Relaxed structures from a DFT study of these cases:
- isopropoxodimethylaluminium adsorbed on a full inhibitor layer of (dimethylamino)trimethylsilane (bound by SiMe3(NMe2) + H* → SiC3H9* + C2H7N; 2.8 per nm²) on amorphous SiO2 with 4.1 OH per nm²
- the reaction O-H* + AlMe2(OiPr) → O-AlMe2* + iPrOH (AlMe2(OiPr) = isopropoxodimethylaluminium) at a full inhibitor layer of (dimethylamino)trimethylsilane (bound by SiMe3(NMe2) + H* → SiC3H9* + C2H7N; 2.8 per nm²) on amorphous SiO2 with 4.1 OH per nm²
- the reaction O-H* + AlMe2(OiPr) → O-AlMe(OiPr)* + CH4 (AlMe2(OiPr) = isopropoxodimethylaluminium) at a full inhibitor layer of (dimethylamino)trimethylsilane (bound by SiMe3(NMe2) + H* → SiC3H9* + C2H7N; 2.8 per nm²) on amorphous SiO2 with 4.1 OH per nm²
- the reaction O-[C3H9Si]* + AlMe2(OiPr) → O-AlMe(OiPr)* + [C3H9Si]Me (AlMe2(OiPr) = isopropoxodimethylaluminium) at a full inhibitor layer of (dimethylamino)trimethylsilane (bound by SiMe3(NMe2) + H* → SiC3H9* + C2H7N; 2.8 per nm²) on amorphous SiO2 with 4.1 OH per nm²
- isopropoxodimethylaluminium adsorbed on a full inhibitor layer of (dimethylamino)trimethylsilane (bound by SiMe3(NMe2) + H* → SiC3H9* + C2H7N; 2.8 per nm²), less one molecule per cell, on amorphous SiO2 with 4.1 OH per nm²
- the reaction O-H* + AlMe2(OiPr) → O-AlMe2* + iPrOH (AlMe2(OiPr) = isopropoxodimethylaluminium) at a full inhibitor layer of (dimethylamino)trimethylsilane (bound by SiMe3(NMe2) + H* → SiC3H9* + C2H7N; 2.8 per nm²), less one molecule per cell, on amorphous SiO2 with 4.1 OH per nm²
- the reaction O-H* + AlMe2(OiPr) → O-AlMe(OiPr)* + CH4 (AlMe2(OiPr) = isopropoxodimethylaluminium) at a full inhibitor layer of (dimethylamino)trimethylsilane (bound by SiMe3(NMe2) + H* → SiC3H9* + C2H7N; 2.8 per nm²), less one molecule per cell, on amorphous SiO2 with 4.1 OH per nm²
- the reaction O-[C3H9Si]* + AlMe2(OiPr) → O-AlMe(OiPr)* + [C3H9Si]Me (AlMe2(OiPr) = isopropoxodimethylaluminium) at a full inhibitor layer of (dimethylamino)trimethylsilane (bound by SiMe3(NMe2) + H* → SiC3H9* + C2H7N; 2.8 per nm²), less one molecule per cell, on amorphous SiO2 with 4.1 OH per nm²

They can include metastable forms and reference structures, such as a clean host or a free molecule. Learned potentials proposed many of the starting structures, and made any amorphous part.

A slab (AlC17H57O61Si33), relaxed in r2SCAN+rVV10 with the first 34 atoms held:
169
Lattice="12.0481 0 0 -0.1842 12.0409 0 0 0 30" pbc="T T F"
H 6.495 8.504 6
H 1.397 2.37 6.221
H 5.891 4.253 6.189
H 11.44 11.547 6.236
O 0.269 11.591 6.618
O 0.771 2.226 6.933
O 8.161 3.645 7.092
H 10.633 4.226 7.212
Si 6.606 3.958 7.436
Si 6.571 8.685 7.449
Si 0.771 0.764 7.654
O 7.192 10.182 7.744
H 2.94 4.14 7.884
Si 9.444 3.98 8.027
O 5.941 2.668 8.148
O 7.549 7.546 8.092
O 5.076 8.57 8.086
O 2.237 0.405 8.21
O 6.488 5.182 8.481
O 9.145 0.083 8.704
O 11.695 0.874 8.784
O 9.067 5.368 8.81
O 3.884 10.753 8.875
O 9.703 2.679 8.951
Si 7.654 6.183 8.968
Si 7.948 10.878 9.001
Si 3.326 0.06 9.346
Si 10.2 1.178 9.301
Si 4.285 9.267 9.312
O 8.806 9.659 9.647
O 2.968 8.441 9.835
O 6.863 11.426 10.101
O 5.329 9.28 10.562
O 2.308 11.819 10.685
Si 3.008 4.299 9.329
O 3.018 5.895 9.456
O 4.471 1.162 9.663
Si 5.357 2.518 9.658
O 4.374 3.744 9.989
O 1.797 3.603 10.155
O 7.298 6.456 10.515
Si 2.853 7.019 10.573
O 6.546 2.646 10.759
O 10.333 1.095 10.909
Si 9.215 9.489 11.213
O 1.412 6.775 11.279
O 10.688 10.043 11.504
O 11.747 3.251 11.575
O 4.144 7.028 11.574
Si 1.314 3.315 11.678
O 9.021 7.97 11.702
Si 7.113 11.477 11.717
O 9.049 3.176 11.767
Si 10.456 2.356 11.936
Si 7.687 7.081 11.941
Si 4.979 8.393 11.911
Si 7.599 2.467 11.972
Si 2.004 0.296 12.13
O 7.89 0.882 12.073
O 8.204 10.373 12.096
O 1.996 1.929 12.218
O 0.313 11.856 12.381
O 6.421 7.966 12.522
O 1.724 4.574 12.648
Si 1.179 6.114 12.752
Si 11.392 10.653 12.827
O 5.911 11.21 12.774
O 4.001 9.233 12.879
O 7.998 5.963 13.047
O 2.759 11.599 13.231
O 10.697 1.849 13.442
O 7.057 2.876 13.444
O 11.723 6.098 13.358
O 0.223 9.405 13.368
O 1.939 7.205 13.703
Si 3.36 10.269 13.943
O 10.336 11.304 13.895
Si 1.134 8.485 14.346
Si 5.922 11.326 14.414
Si 10.203 0.756 14.526
Si 8.32 6.184 14.635
H 6.634 7.625 14.696
O 6.077 0.846 14.803
O 8.649 1.141 14.82
Si 7.25 1.953 14.78
H 4.108 3.027 14.833
H 4.821 4.646 14.794
O 9.711 7.018 14.754
Si 11.241 6.531 14.875
O 2.279 9.496 14.874
O 4.521 10.73 14.949
O 7.118 10.533 15.142
H 2.011 0.574 15.159
O 7.08 7.013 15.293
C 4.382 3.888 15.449
O 8.611 4.834 15.429
O 0.094 7.812 15.382
H 1.496 2.194 15.61
H 7.934 4.204 15.734
O 10.955 0.888 15.93
H 3.461 4.302 15.865
O 11.482 5.329 15.899
C 1.709 1.196 16.003
O 6.997 2.89 16.075
H 11.845 10.18 16.087
H 9.665 9.363 16.237
H 2.569 1.271 16.67
Si 5.563 3.419 16.806
Si 7.442 10.313 16.771
Si 0.223 0.481 16.861
H 8.585 8.143 16.901
C 8.888 9.185 16.981
C 0.122 10.671 17.003
H 5.678 8.592 17.101
H 2.579 8.199 17.243
H 1.135 10.331 17.227
H 8.919 0.325 17.339
H 4.764 1.125 17.316
H 6.367 5.727 17.255
H 10.155 3.038 17.401
H 1.43 3.559 17.391
H 5.07 10.242 17.418
H 7.189 0.63 17.481
Si 11.533 5.108 17.546
H 1.927 5.24 17.607
C 5.914 9.558 17.552
C 7.783 11.925 17.637
H 3.725 6.997 17.836
H 11.516 10.315 17.802
C 4.914 2.048 17.88
H 9.215 4.443 17.897
C 1.202 4.485 17.92
C 6.04 4.874 17.854
C 10.172 3.935 18.024
H 11.915 7.519 18.045
H 9.324 9.343 17.97
C 3.015 7.769 18.148
H 3.952 2.335 18.314
H 10.225 7.073 18.293
H 5.18 5.193 18.45
C 11.255 6.733 18.417
H 3.007 11.402 18.414
C -0.001 1.141 18.583
H 6.839 4.61 18.551
H 6.14 9.419 18.616
H 5.594 1.835 18.707
H 0.062 2.222 18.663
H 2.207 7.261 18.683
H 7.829 11.722 18.712
H 11.084 0.825 18.993
H 1.349 4.309 18.989
H 10.258 3.626 19.069
H 0.784 0.71 19.212
Al 3.839 9.123 19.285
C 3.226 10.969 19.394
H 11.434 6.618 19.491
H 6.951 7.35 19.501
H 3.955 11.618 19.886
H 2.301 11.029 19.978
H 4.771 6.557 20.348
C 6.792 7.229 20.575
O 4.826 8.609 20.582
H 7.2 6.259 20.867
C 5.313 7.327 20.922
H 7.345 8.012 21.099
C 5.067 7.082 22.401
H 4.003 7.156 22.627
H 5.418 6.092 22.699
H 5.594 7.834 22.993

A slab (AlC17H57O61Si33), relaxed in r2SCAN+rVV10 with the first 34 atoms held:
169
Lattice="12.0481 0 0 -0.1842 12.0409 0 0 0 30" pbc="T T F"
H 6.495 8.504 6
H 1.397 2.37 6.221
H 5.891 4.253 6.189
H 11.44 11.547 6.235
O 0.269 11.591 6.618
O 0.771 2.226 6.933
O 8.161 3.645 7.092
H 10.633 4.226 7.212
Si 6.606 3.958 7.436
Si 6.571 8.685 7.449
Si 0.771 0.764 7.654
O 7.192 10.182 7.744
H 2.94 4.14 7.884
Si 9.444 3.98 8.027
O 5.941 2.668 8.148
O 7.549 7.546 8.092
O 5.076 8.57 8.086
O 2.237 0.405 8.21
O 6.488 5.182 8.481
O 9.145 0.083 8.704
O 11.695 0.874 8.784
O 9.067 5.368 8.81
O 3.884 10.753 8.875
O 9.703 2.679 8.951
Si 7.654 6.183 8.968
Si 7.948 10.878 9.001
Si 3.326 0.06 9.346
Si 10.2 1.178 9.301
Si 4.285 9.267 9.312
O 8.806 9.659 9.647
O 2.968 8.441 9.835
O 6.863 11.426 10.101
O 5.329 9.28 10.562
O 2.308 11.819 10.685
Si 3.004 4.302 9.328
O 3.016 5.898 9.458
O 4.472 1.162 9.663
Si 5.354 2.52 9.657
O 4.368 3.743 9.988
O 1.788 3.609 10.148
O 7.309 6.461 10.518
Si 2.849 7.021 10.577
O 6.544 2.653 10.757
O 10.338 1.104 10.909
Si 9.219 9.496 11.211
O 1.408 6.772 11.285
O 10.689 10.068 11.482
O 11.748 3.264 11.585
O 4.141 7.031 11.577
Si 1.317 3.323 11.676
O 9.029 7.979 11.711
Si 7.114 11.478 11.717
O 9.044 3.182 11.772
Si 10.454 2.365 11.937
Si 7.697 7.084 11.946
Si 4.981 8.394 11.912
Si 7.595 2.468 11.97
Si 2.016 0.307 12.13
O 7.889 0.884 12.062
O 8.206 10.376 12.096
O 2.002 1.938 12.208
O 0.328 11.863 12.389
O 6.42 7.955 12.528
O 1.747 4.576 12.644
Si 1.195 6.113 12.764
Si 11.397 10.66 12.811
O 5.917 11.207 12.778
O 4.002 9.246 12.87
O 8.026 5.961 13.045
O 2.79 11.635 13.231
O 0.215 9.396 13.33
O 10.692 1.852 13.441
O 7.04 2.867 13.442
O 11.755 6.06 13.41
O 1.946 7.224 13.697
Si 3.367 10.289 13.935
O 10.341 11.305 13.883
Si 1.137 8.509 14.327
Si 5.928 11.309 14.42
Si 10.189 0.752 14.513
Si 8.37 6.108 14.635
O 6.065 0.83 14.808
O 8.628 1.114 14.788
Si 7.238 1.936 14.771
H 4.187 2.996 14.793
H 4.81 4.651 14.824
O 9.745 6.957 14.796
H 6.623 7.467 14.753
O 2.262 9.537 14.842
Si 11.292 6.531 14.921
O 4.531 10.707 14.956
H 1.894 0.86 15.099
O 7.123 10.514 15.142
O 7.131 6.899 15.343
C 4.397 3.85 15.443
O 8.69 4.723 15.362
O 0.099 7.857 15.376
H 1.349 2.434 15.671
H 8.005 4.14 15.736
H 3.44 4.198 15.84
O 10.903 0.897 15.932
H 3.858 7.84 15.939
C 1.617 1.424 15.993
O 11.604 5.396 16.007
H -0.052 10.327 16.005
O 7.004 2.859 16.082
H 9.817 9.613 16.109
H 2.511 1.487 16.615
H 2.411 7.1 16.587
H 8.9 8.245 16.73
Si 7.521 10.277 16.748
Si 5.568 3.38 16.808
H 3.965 6.307 16.791
C 3.471 7.28 16.793
Si 0.199 0.581 16.855
C 9.086 9.31 16.859
C 0.252 10.788 16.945
H 6.09 8.313 17.134
H 1.284 10.497 17.147
H 8.771 0.411 17.327
H 4.686 1.098 17.314
H 6.426 5.653 17.325
H 5.191 9.855 17.384
H 7.02 0.504 17.521
H 1.361 3.499 17.649
C 6.129 9.318 17.561
C 7.703 11.897 17.646
H 9.992 3.495 17.666
Si 11.684 5.314 17.667
H 11.673 10.348 17.723
H 2.076 5.103 17.829
H 9.53 9.467 17.846
C 4.876 2.018 17.872
C 6.068 4.795 17.897
C 1.235 4.471 18.124
H 9.291 5.046 18.109
H 0.504 7.618 18.06
C 10.165 4.405 18.245
H 10.8 7.58 18.186
H 3.928 2.352 18.304
C 11.709 7.022 18.416
H 5.221 5.124 18.503
Al 3.748 8.257 18.454
O 2.991 9.784 18.527
C 11.901 1.216 18.57
H 11.697 2.283 18.613
H 6.86 4.478 18.582
H 6.325 9.256 18.635
H 5.547 1.788 18.702
H 7.804 11.689 18.716
H 2.456 11.699 18.891
H 11.032 0.692 18.979
H 0.7 1.006 19.228
H 1.291 4.327 19.207
H 10.228 4.139 19.303
H 4.875 11.452 19.389
H 11.784 6.942 19.505
C 2.809 10.823 19.458
H 5.45 7.057 19.98
H 0.81 10.185 19.954
C 4.409 7.383 20.077
C 4.118 11.206 20.135
H 3.827 6.473 20.27
C 1.737 10.443 20.468
H 4.165 0.037 20.779
H 4.488 10.382 20.75
H 4.34 8.001 20.974
H 2.061 9.573 21.046
H 1.536 11.262 21.162

A slab (AlC17H57O61Si33), relaxed in r2SCAN+rVV10 with the first 34 atoms held:
169
Lattice="12.0481 0 0 -0.1842 12.0409 0 0 0 30" pbc="T T F"
H 6.495 8.504 6
H 1.397 2.37 6.221
H 5.891 4.253 6.189
H 11.44 11.547 6.235
O 0.269 11.591 6.618
O 0.771 2.226 6.933
O 8.161 3.645 7.092
H 10.633 4.226 7.212
Si 6.606 3.958 7.436
Si 6.571 8.685 7.449
Si 0.771 0.764 7.654
O 7.192 10.182 7.744
H 2.94 4.14 7.884
Si 9.444 3.98 8.027
O 5.941 2.668 8.148
O 7.549 7.546 8.092
O 5.076 8.57 8.086
O 2.237 0.405 8.21
O 6.488 5.182 8.481
O 9.145 0.083 8.704
O 11.695 0.874 8.784
O 9.067 5.368 8.81
O 3.884 10.753 8.875
O 9.703 2.679 8.951
Si 7.654 6.183 8.968
Si 7.948 10.878 9.001
Si 3.326 0.06 9.346
Si 10.2 1.178 9.301
Si 4.285 9.267 9.312
O 8.806 9.659 9.647
O 2.968 8.441 9.835
O 6.863 11.426 10.101
O 5.329 9.28 10.562
O 2.308 11.819 10.685
Si 3.004 4.302 9.328
O 3.018 5.898 9.458
O 4.472 1.162 9.663
Si 5.355 2.52 9.658
O 4.368 3.743 9.988
O 1.788 3.612 10.15
O 7.309 6.464 10.517
Si 2.851 7.02 10.576
O 6.543 2.651 10.759
O 10.338 1.105 10.909
Si 9.22 9.495 11.21
O 1.411 6.773 11.286
O 10.69 10.069 11.474
O 11.747 3.265 11.587
O 4.142 7.03 11.577
Si 1.316 3.325 11.677
O 9.029 7.979 11.712
Si 7.114 11.476 11.717
O 9.044 3.179 11.775
Si 10.455 2.364 11.939
Si 7.696 7.085 11.947
Si 4.981 8.394 11.913
Si 7.594 2.465 11.973
Si 2.019 0.309 12.13
O 7.89 0.882 12.061
O 8.207 10.375 12.096
O 2.002 1.94 12.208
O 0.332 11.862 12.391
O 6.42 7.954 12.529
O 1.745 4.577 12.646
Si 1.196 6.114 12.764
Si 11.4 10.656 12.804
O 5.919 11.204 12.781
O 3.999 9.245 12.869
O 8.024 5.957 13.039
O 2.796 11.64 13.229
O 0.217 9.389 13.314
O 10.697 1.846 13.44
O 7.039 2.858 13.446
O 11.753 6.066 13.404
O 1.946 7.224 13.7
Si 3.367 10.29 13.933
O 10.342 11.296 13.876
Si 1.136 8.51 14.321
Si 5.931 11.303 14.423
Si 10.195 0.742 14.509
Si 8.376 6.08 14.628
O 6.071 0.823 14.816
O 8.635 1.105 14.786
Si 7.245 1.928 14.776
H 4.211 3.017 14.813
O 9.739 6.948 14.795
H 6.595 7.398 14.787
O 2.254 9.546 14.838
H 4.837 4.672 14.858
Si 11.29 6.534 14.915
O 4.532 10.701 14.956
H 1.923 0.784 15.124
O 7.125 10.505 15.144
O 8.719 4.684 15.324
O 7.127 6.835 15.36
O 0.092 7.864 15.368
C 4.422 3.866 15.469
H 1.385 2.379 15.647
H 8.04 4.114 15.728
O 10.916 0.875 15.925
H 3.467 4.212 15.872
C 1.637 1.374 15.998
O 11.615 5.401 16
H 3.849 7.879 15.976
O 7.022 2.849 16.089
H 9.822 9.583 16.114
H -0.051 10.285 16.071
H 2.521 1.444 16.633
H 2.467 7.035 16.639
H 8.891 8.226 16.737
Si 7.528 10.269 16.748
Si 5.593 3.375 16.828
H 4.078 6.343 16.8
C 3.517 7.28 16.827
Si 0.201 0.566 16.863
C 9.086 9.289 16.862
C 0.242 10.773 17.001
H 6.091 8.312 17.149
H 1.272 10.484 17.222
H 8.787 0.402 17.312
H 4.714 1.089 17.308
H 6.474 5.633 17.373
H 5.198 9.857 17.393
H 7.04 0.495 17.537
H 1.367 3.506 17.583
C 6.136 9.32 17.568
C 7.725 11.888 17.645
H 9.965 3.542 17.674
Si 11.7 5.324 17.66
H 9.527 9.448 17.849
H 11.654 10.359 17.784
C 4.894 2.005 17.876
C 6.11 4.77 17.935
H 2.09 5.091 17.862
C 1.238 4.451 18.108
H 9.304 5.112 18.111
H 0.575 7.605 18.067
H 10.868 7.615 18.143
C 10.163 4.45 18.247
H 3.94 2.329 18.303
C 11.755 7.033 18.402
H 5.268 5.097 18.549
Al 3.788 8.252 18.495
C 11.892 1.241 18.56
H 11.694 2.309 18.577
H 6.901 4.433 18.611
H 6.34 9.263 18.641
O 3.013 9.769 18.574
H 5.558 1.77 18.71
H 7.845 11.677 18.713
H 2.463 11.683 18.931
H 11.015 0.73 18.97
H 0.682 1.04 19.232
H 1.275 4.246 19.181
H 10.221 4.189 19.307
H 4.89 11.459 19.409
H 11.797 6.958 19.493
C 2.83 10.813 19.5
H 5.49 7.034 20.003
H 0.85 10.136 20.014
C 4.464 7.394 20.119
C 4.141 11.214 20.163
H 3.858 6.511 20.359
C 1.77 10.429 20.522
H 4.186 0.049 20.8
H 4.522 10.398 20.783
H 4.44 8.042 20.997
H 2.118 9.582 21.121
H 1.549 11.258 21.197

A slab (AlC17H57O61Si33), relaxed in r2SCAN+rVV10 with the first 34 atoms held:
169
Lattice="12.0481 0 0 -0.1842 12.0409 0 0 0 30" pbc="T T F"
H 6.495 8.504 6
H 1.397 2.37 6.221
H 5.891 4.253 6.189
H 11.44 11.547 6.235
O 0.269 11.591 6.618
O 0.771 2.226 6.933
O 8.161 3.645 7.092
H 10.633 4.226 7.212
Si 6.606 3.958 7.436
Si 6.571 8.685 7.449
Si 0.771 0.764 7.654
O 7.192 10.182 7.744
H 2.94 4.14 7.884
Si 9.444 3.98 8.027
O 5.941 2.668 8.148
O 7.549 7.546 8.092
O 5.076 8.57 8.086
O 2.237 0.405 8.21
O 6.488 5.182 8.481
O 9.145 0.083 8.704
O 11.695 0.874 8.784
O 9.067 5.368 8.81
O 3.884 10.753 8.875
O 9.703 2.679 8.951
Si 7.654 6.183 8.968
Si 7.948 10.878 9.001
Si 3.326 0.06 9.346
Si 10.2 1.178 9.301
Si 4.285 9.267 9.312
O 8.806 9.659 9.647
O 2.968 8.441 9.835
O 6.863 11.426 10.101
O 5.329 9.28 10.562
O 2.308 11.819 10.685
Si 3.011 4.309 9.329
O 3.018 5.903 9.47
O 4.472 1.164 9.666
Si 5.358 2.52 9.66
O 4.374 3.745 9.989
O 1.793 3.626 10.152
O 7.363 6.427 10.545
Si 2.844 7.027 10.588
O 6.547 2.649 10.765
O 10.333 1.088 10.909
Si 9.225 9.485 11.202
O 1.398 6.787 11.293
O 10.703 10.069 11.399
O 11.767 3.237 11.591
O 4.127 7.039 11.596
O 9.072 3.175 11.736
Si 1.332 3.335 11.68
O 9.041 7.98 11.744
Si 7.124 11.471 11.712
Si 10.47 2.347 11.935
Si 4.976 8.405 11.914
Si 7.623 2.473 11.961
Si 7.699 7.081 11.985
Si 2.017 0.336 12.12
O 7.881 0.882 12.083
O 8.227 10.38 12.091
O 2.054 1.967 12.208
O 0.295 11.969 12.321
O 6.427 7.991 12.479
O 1.722 4.595 12.655
Si 11.413 10.712 12.7
Si 1.154 6.125 12.766
O 5.924 11.165 12.757
O 3.98 9.265 12.853
O 0.352 9.51 13.147
O 7.986 6.048 13.188
O 2.744 11.651 13.25
O 10.684 1.846 13.449
O 7.148 2.914 13.446
O 11.704 6.07 13.4
O 1.877 7.236 13.727
O 10.305 11.282 13.758
Si 3.36 10.302 13.926
H 4.276 2.753 14.065
Si 1.093 8.585 14.241
H 4.934 4.385 14.262
Si 5.94 11.319 14.393
Si 10.204 0.695 14.485
H 7.516 8.589 14.62
O 6.106 0.854 14.7
O 8.67 1.128 14.847
Si 7.281 1.959 14.759
C 4.365 3.593 14.755
Si 8.158 6.38 14.796
O 2.257 9.534 14.836
H 1.455 1.961 14.948
H 3.356 3.972 14.94
Si 11.34 6.551 14.939
O 4.533 10.741 14.934
O 9.759 6.542 15.089
O 7.156 10.573 15.14
O 7.43 7.79 15.15
O -0.111 8.072 15.189
H 10.055 3.707 15.438
H 0.526 3.231 15.757
O 7.513 5.342 15.798
O 11.007 0.616 15.859
C 1.15 2.352 15.924
O 0.089 5.679 16.042
O 6.845 2.844 16.067
H 3.037 6.48 16.24
H 9.929 10.063 16.177
H 1.658 11.286 16.157
H 2.058 2.668 16.433
Si 5.168 3.152 16.371
H 4.148 0.87 16.514
C 9.837 3.582 16.504
H 9.887 2.517 16.722
H 9.258 8.536 16.719
Si 0.234 1.017 16.836
H 2.387 8.037 16.751
Si 7.562 10.395 16.771
C 9.24 9.609 16.895
H 10.663 4.052 17.04
C 2.498 6.99 17.04
Al 8.097 4.243 17.08
H 5.379 5.52 17.143
C 1.108 11.547 17.058
C 4.44 1.653 17.215
H 6.025 8.47 17.155
H 0.492 10.685 17.329
H 8.801 0.528 17.384
H 7.047 0.669 17.408
Si 0.847 6.216 17.433
C 4.951 4.592 17.525
H 7.905 6.761 17.526
H 5.242 10.011 17.493
C 7.878 0.001 17.626
H 3.869 4.734 17.586
C 6.18 9.456 17.594
H 3.555 1.952 17.782
H -0.095 8.469 17.806
H 5.138 1.224 17.936
H 3.134 6.975 17.929
H 9.648 9.807 17.892
H 1.838 11.699 17.857
H 1.647 3.951 18.115
O 8.382 6.141 18.096
H 10.765 7.226 18.169
C 11.818 7.491 18.268
C 11.648 1.431 18.541
H 5.313 4.408 18.534
H 10.984 2.292 18.585
C 1.061 4.753 18.566
H 6.94 2.514 18.696
H 6.382 9.354 18.663
H 7.686 11.867 18.706
C 7.597 3.379 18.811
H 11.104 0.565 18.93
H 0.101 4.326 18.861
H 0.443 1.612 19.214
H 8.532 2.978 19.225
H 0.003 7.575 19.333
H 8.885 7.697 19.323
C 8.457 6.695 19.443
H 6.381 7.313 19.406
H 1.577 5.073 19.476
H 7.156 4.001 19.59
H 10.345 5.692 19.731
C 7.081 6.807 20.071
H 6.678 5.824 20.311
C 9.404 5.842 20.257
H 8.966 4.87 20.474
H 7.147 7.385 20.995
H 9.618 6.344 21.201

A slab (AlC14H49O60Si33), relaxed in r2SCAN+rVV10 with the first 34 atoms held:
157
Lattice="12.0481 0 0 -0.1842 12.0409 0 0 0 30" pbc="T T F"
H 6.495 8.504 6
H 1.397 2.37 6.221
H 5.891 4.253 6.189
H 11.44 11.547 6.235
O 0.269 11.591 6.618
O 0.771 2.226 6.933
O 8.161 3.645 7.092
H 10.633 4.226 7.212
Si 6.606 3.958 7.436
Si 6.571 8.685 7.449
Si 0.771 0.764 7.654
O 7.192 10.182 7.744
H 2.94 4.14 7.884
Si 9.444 3.98 8.027
O 5.941 2.668 8.148
O 7.549 7.546 8.092
O 5.076 8.57 8.086
O 2.237 0.405 8.21
O 6.488 5.182 8.481
O 9.145 0.083 8.704
O 11.695 0.874 8.784
O 9.067 5.368 8.81
O 3.884 10.753 8.875
O 9.703 2.679 8.951
Si 7.654 6.183 8.968
Si 7.948 10.878 9.001
Si 3.326 0.06 9.346
Si 10.2 1.178 9.301
Si 4.285 9.267 9.312
O 8.806 9.659 9.647
O 2.968 8.441 9.835
O 6.863 11.426 10.101
O 5.329 9.28 10.562
O 2.308 11.819 10.685
Si 3.007 4.299 9.33
O 3.017 5.894 9.467
O 4.475 1.161 9.665
Si 5.361 2.518 9.661
O 4.372 3.74 9.991
O 1.789 3.605 10.148
O 7.346 6.425 10.54
Si 2.849 7.023 10.579
O 6.55 2.65 10.77
O 10.342 1.091 10.908
Si 9.222 9.488 11.201
O 1.41 6.78 11.293
O 10.701 10.063 11.407
O 11.777 3.229 11.632
O 4.134 7.035 11.587
Si 1.344 3.319 11.684
O 9.053 7.971 11.701
Si 7.118 11.476 11.716
O 9.078 3.173 11.755
Si 4.985 8.395 11.912
Si 10.473 2.335 11.953
Si 7.626 2.471 11.966
Si 7.725 7.072 11.968
Si 2.013 0.316 12.125
O 7.897 0.882 12.078
O 8.202 10.362 12.087
O 2.052 1.946 12.213
O 0.298 11.932 12.344
O 6.433 7.962 12.49
O 1.78 4.581 12.637
Si 11.401 10.684 12.723
Si 1.205 6.107 12.764
O 5.911 11.222 12.771
O 4.016 9.253 12.878
O 8.059 6.028 13.146
O 0.312 9.471 13.202
O 2.746 11.627 13.244
O 11.771 6.018 13.42
O 10.663 1.807 13.462
O 7.131 2.906 13.453
O 1.919 7.229 13.718
O 10.275 11.258 13.753
Si 3.365 10.292 13.936
H 4.189 2.63 14.159
H 4.839 4.278 14.223
H 7.276 8.462 14.333
Si 1.108 8.553 14.267
Si 5.92 11.352 14.413
Si 10.164 0.658 14.492
Si 8.305 6.471 14.721
O 6.066 0.886 14.762
Si 7.26 1.965 14.773
C 4.29 3.517 14.784
O 7.992 8.058 14.828
O 2.266 9.519 14.843
O 8.628 1.109 14.85
O 4.517 10.761 14.95
H 1.389 1.76 14.972
H 3.285 3.905 14.971
Si 11.443 6.458 14.976
O 9.87 6.376 15.143
O 7.126 10.588 15.127
H 10.063 3.542 15.204
O -0.047 7.989 15.243
O 7.482 5.566 15.729
H 0.606 3.099 15.822
O 10.935 0.555 15.879
H 9.876 9.861 15.945
C 1.153 2.165 15.962
O 6.835 2.919 16.075
O 0.211 5.572 16.051
C 9.782 3.534 16.26
H 1.531 11.091 16.29
H 2.102 2.388 16.443
Si 5.126 3.212 16.41
H 2.903 6.859 16.463
H 9.862 2.51 16.621
Si 7.553 10.252 16.725
H 4.369 0.856 16.844
H 10.548 4.108 16.785
Al 8.055 4.27 16.762
C 9.306 9.646 16.849
Si 0.155 0.896 16.883
H 6.349 8.091 16.882
H 5.439 5.612 17.046
H 9.332 8.567 16.997
H 1.997 8.203 17.16
C 0.962 11.391 17.168
C 2.289 7.162 17.315
H 5.294 9.437 17.346
H 8.441 0.49 17.425
C 4.512 1.773 17.416
C 6.312 9.044 17.412
H 0.315 10.555 17.448
H 6.682 0.326 17.534
C 4.951 4.729 17.457
H 3.875 4.925 17.474
Si 0.794 6.066 17.543
H 9.807 10.129 17.692
C 7.444 11.849 17.687
H 3.561 2.042 17.88
H 1.932 3.892 18.007
H 11.277 7.941 17.955
H 1.675 11.547 17.983
H 5.208 1.576 18.235
H 2.928 7.133 18.202
C 11.503 6.992 18.444
C 11.512 1.382 18.545
H 10.878 2.267 18.53
C 1.223 4.543 18.517
H 5.271 4.587 18.488
H 10.577 6.413 18.504
H 6.527 8.848 18.467
H 0.328 3.957 18.727
C 7.865 4.445 18.709
H 7.528 11.631 18.756
H 10.913 0.549 18.925
H 7.377 5.366 19.037
H 7.325 3.613 19.173
H 8.866 4.438 19.156
H 0.272 1.551 19.261
H 1.664 4.834 19.474
H 11.82 7.213 19.467
